Relaxed surfaces of NiCuCa2N2 (P42/mnm)

Miller indices refer to the conventional cell with roughly a = 5.1 Å, c = 6.8 Å. A slab's termination, or an adsorbate's site, needn't be the most stable one. Unless it was free, the lattice is the bulk crystal's, which may come from another functional.

A (001) slab (8 Ca, 4 Cu, 8 N and 4 Ni atoms, net moment 3.8 μB), relaxed in PBEsol:
24
Lattice="5.0702 0 0 0 5.0702 0 0 0 28.6497" pbc="T T F"
Ca 2.535 0 7.738
Cu 0 0 9.203
Ni 2.535 2.535 9.205
N 3.72 1.21 9.262
N 1.35 3.86 9.262
Ca 0 2.535 10.794
Ca 2.535 0 11.001
Ni 0 0 12.628
N 1.243 1.27 12.618
Cu 2.535 2.535 12.625
N 3.827 3.8 12.618
Ca 0 2.535 14.296
Ca 2.535 0 14.353
Cu 0 0 16.024
N 3.778 1.265 16.032
Ni 2.535 2.535 16.022
N 1.292 3.805 16.032
Ca 0 2.535 17.649
Ca 2.535 0 17.856
Ni 0 0 19.445
N 1.185 1.325 19.388
Cu 2.535 2.535 19.447
N 3.885 3.745 19.388
Ca 0 2.535 20.912

A (001) slab (8 Ca, 4 Cu, 8 N and 4 Ni atoms, net moment 2.7 μB), relaxed in PBEsol with the first 12 atoms held:
24
Lattice="5.0702 0 0 0 5.0702 0 0 0 26.946" pbc="T T F"
Cu 0 0 10.917
N 3.792 1.278 10.917
Ni 2.535 2.535 10.917
N 1.278 3.792 10.917
Ca 2.535 0 12.621
Ca 0 2.535 12.621
Ni 0 0 14.325
N 1.257 1.257 14.325
Cu 2.535 2.535 14.325
N 3.813 3.813 14.325
Ca 2.535 0 16.029
Ca 0 2.535 16.029
Cu 2.535 2.535 7.545
Ni 0 0 7.633
N 1.232 1.232 7.608
N 3.838 3.838 7.608
Ca 2.535 0 9.166
Ca 0 2.535 9.166
Cu 0 0 17.779
N 3.796 1.274 17.783
Ni 2.535 2.535 17.821
N 1.274 3.796 17.783
Ca 2.535 0 19.323
Ca 0 2.535 19.323

A (111) slab (32 Ca, 16 Cu, 32 N and 16 Ni atoms, net moment 16.6 μB), relaxed in PBEsol with the first 36 atoms held:
96
Lattice="8.4941 0 0 2.4412 13.0006 0 0 0 27.7115" pbc="T T F"
Ni 1.221 0.568 12.269
N 0.47 2.18 12.269
N 4.717 2.196 12.256
Cu 8.201 3.818 12.269
N 3.191 5.441 12.283
N 7.438 5.457 12.269
Ni 6.688 7.069 12.269
N 1.691 8.697 12.256
N 5.938 8.68 12.269
Cu 5.175 10.319 12.269
N 8.659 11.941 12.283
N 4.412 11.958 12.269
Ca 6.835 1.205 13.063
Ca 5.321 4.455 13.063
Ca 3.808 7.705 13.063
Ca 2.295 10.955 13.063
Cu 3.954 1.841 13.856
Ni 2.441 5.091 13.856
Cu 9.422 8.341 13.856
Ni 7.909 11.592 13.856
Ca 1.074 2.478 14.649
Ca 8.055 5.728 14.649
Ca 6.542 8.978 14.649
Ca 5.029 12.228 14.649
N 7.438 1.503 15.442
Ni 6.688 3.114 15.442
N 1.691 4.742 15.429
N 5.938 4.725 15.442
Cu 5.175 6.364 15.442
N 4.412 8.003 15.442
Ni 3.662 9.614 15.442
N 2.912 11.226 15.442
N 7.159 11.242 15.429
Cu 10.643 12.864 15.442
N 3.191 1.486 15.456
N 8.659 7.986 15.456
Cu 7.157 2.616 7.546
Ni 8.141 0.466 7.58
Ca 9.645 10.408 8.336
Ca 5.56 0.595 8.416
Ca 4.15 3.977 8.369
Ca 2.694 7.15 8.396
Cu 2.763 1.297 9.093
N 2.075 2.974 9.132
N 6.172 2.969 9.09
Ni 1.314 4.569 9.112
N 4.702 6.156 9.058
N 9.076 6.184 9.091
Cu 8.318 7.827 9.08
N 3.13 9.358 9.099
N 7.548 9.467 9.097
Ni 6.773 11.055 9.14
N 5.967 12.641 9.132
N 10.215 12.593 9.066
Ca 6.86 5.227 9.739
Ca 5.348 8.416 9.732
Ca 3.863 11.617 9.76
Ca 8.422 1.955 9.901
Ni 5.473 2.549 10.677
Cu 3.981 5.808 10.692
Ni 2.43 9.046 10.686
Cu 9.434 12.304 10.686
Ca 2.608 3.196 11.493
Ca 9.576 6.427 11.477
Ca 8.055 9.684 11.479
Ca 6.533 12.933 11.496
Ca 5.316 0.498 16.234
Ca 3.79 3.743 16.217
Ca 2.304 7.001 16.216
Ca 9.27 10.254 16.233
Ni 2.433 1.145 17.02
Cu 0.906 4.372 17.02
Ni 7.917 7.635 17.04
Cu 6.378 10.886 17.024
Ca 6.462 4.983 17.811
Ca 4.991 8.309 17.948
Ca 8.022 1.688 17.977
Ca 3.493 11.514 17.978
N 5.828 0.713 18.621
N 1.742 0.815 18.607
Cu 5.098 2.376 18.645
N 4.295 4.004 18.581
N 8.68 3.956 18.643
Ni 3.606 5.631 18.573
N 2.887 7.262 18.582
N 7.149 7.368 18.627
Cu 2.07 8.885 18.605
N 9.771 10.51 18.614
Ni 9.012 12.107 18.6
N 5.645 10.562 18.657
Ca 9.349 6.294 19.296
Ca 6.164 12.739 19.315
Ca 2.237 3.003 19.364
Ca 7.655 9.566 19.354
Ni 7.779 4.242 20.131
Cu 6.77 6.381 20.162

A (112) slab (20 Ca, 10 Cu, 20 N and 10 Ni atoms, net moment 12.2 μB), relaxed in PBEsol:
60
Lattice="7.1703 0 0 0 9.8922 0 0 0 27.3485" pbc="T T F"
N 0 6.148 7.919
Ca 1.735 7.358 8.61
Ca 5.436 7.358 8.61
Ca 1.784 2.347 8.747
Ca 5.386 2.347 8.747
Ni 0 4.748 8.841
Ni 0 9.839 8.817
N 1.773 9.831 8.785
Cu 3.585 9.825 8.772
N 5.398 9.831 8.785
Cu 3.585 5.011 9.088
N 3.585 3.331 9.921
N 0 3.365 9.968
Ni 3.585 6.973 10.99
Cu 0 7.05 11.113
N 1.808 7.08 11.133
N 5.363 7.08 11.133
Cu 0 2.078 11.225
Ni 3.585 2.105 11.227
Ca 1.772 4.581 11.215
Ca 5.398 4.581 11.215
Ca 1.794 9.543 11.218
Ca 5.377 9.543 11.218
N 0 0.799 12.486
N 3.585 0.83 12.47
Ca 1.79 6.923 13.62
Ca 5.38 6.923 13.62
Ca 1.79 1.965 13.728
Ca 5.38 1.965 13.728
Ni 0 4.444 13.674
N 1.778 4.444 13.674
Cu 3.585 4.444 13.674
N 5.392 4.444 13.674
Ni 0 9.39 13.674
Cu 3.585 9.39 13.674
N 0 8.088 14.862
N 3.585 8.057 14.879
Ca 1.772 4.307 16.134
Ca 5.398 4.307 16.134
Cu 0 6.81 16.123
Ni 3.585 6.782 16.121
Ca 1.794 9.236 16.131
Ca 5.377 9.236 16.131
Cu 0 1.837 16.235
N 1.808 1.807 16.215
N 5.363 1.807 16.215
Ni 3.585 1.914 16.359
N 0 5.522 17.38
N 3.585 5.556 17.427
Cu 3.585 3.876 18.26
Ni 0 4.139 18.508
Ni 0 8.94 18.531
Ca 1.784 6.54 18.601
Ca 5.386 6.54 18.601
N 1.773 8.948 18.564
N 5.398 8.948 18.564
Cu 3.585 8.955 18.577
Ca 1.735 1.529 18.739
Ca 5.436 1.529 18.739
N 0 2.739 19.43

A (110) slab (12 Ca, 6 Cu, 12 N and 6 Ni atoms, net moment 2.9 μB), relaxed in PBEsol with the first 12 atoms held:
36
Lattice="6.8149 0 0 0 7.1703 0 0 0 23.998" pbc="T T F"
Cu 0 0 11.095
Ni 3.407 0 11.095
N 3.407 1.777 11.095
Ni 0 3.585 11.095
Cu 3.407 3.585 11.095
N 3.407 5.393 11.095
N 0 0 12.903
Ca 1.704 1.793 12.888
Ca 5.111 1.793 12.888
N 0 3.585 12.873
Ca 1.704 5.378 12.888
Ca 5.111 5.378 12.888
Cu 2.922 6.751 7.308
N 2.449 1.433 7.376
Ni 2.815 3.209 7.474
N 3.132 4.937 7.517
Ni 0.853 0.621 7.748
Cu 0.444 3.088 7.685
Ca 4.994 1.741 9.11
Ca 5.008 5.351 9.068
N 6.713 0.024 9.23
N 6.574 3.607 9.326
Ca 1.577 5.337 9.325
Ca 1.605 1.855 9.715
Ni 0.009 0 14.674
Cu 0.009 3.586 14.677
Cu 3.406 0 14.819
N 3.408 1.807 14.812
Ni 3.408 3.585 14.831
N 3.409 5.363 14.816
N 0.002 0.002 16.452
Ca 1.573 1.808 16.469
Ca 5.246 1.807 16.467
N 0.001 3.585 16.507
Ca 1.572 5.364 16.469
Ca 5.247 5.363 16.466
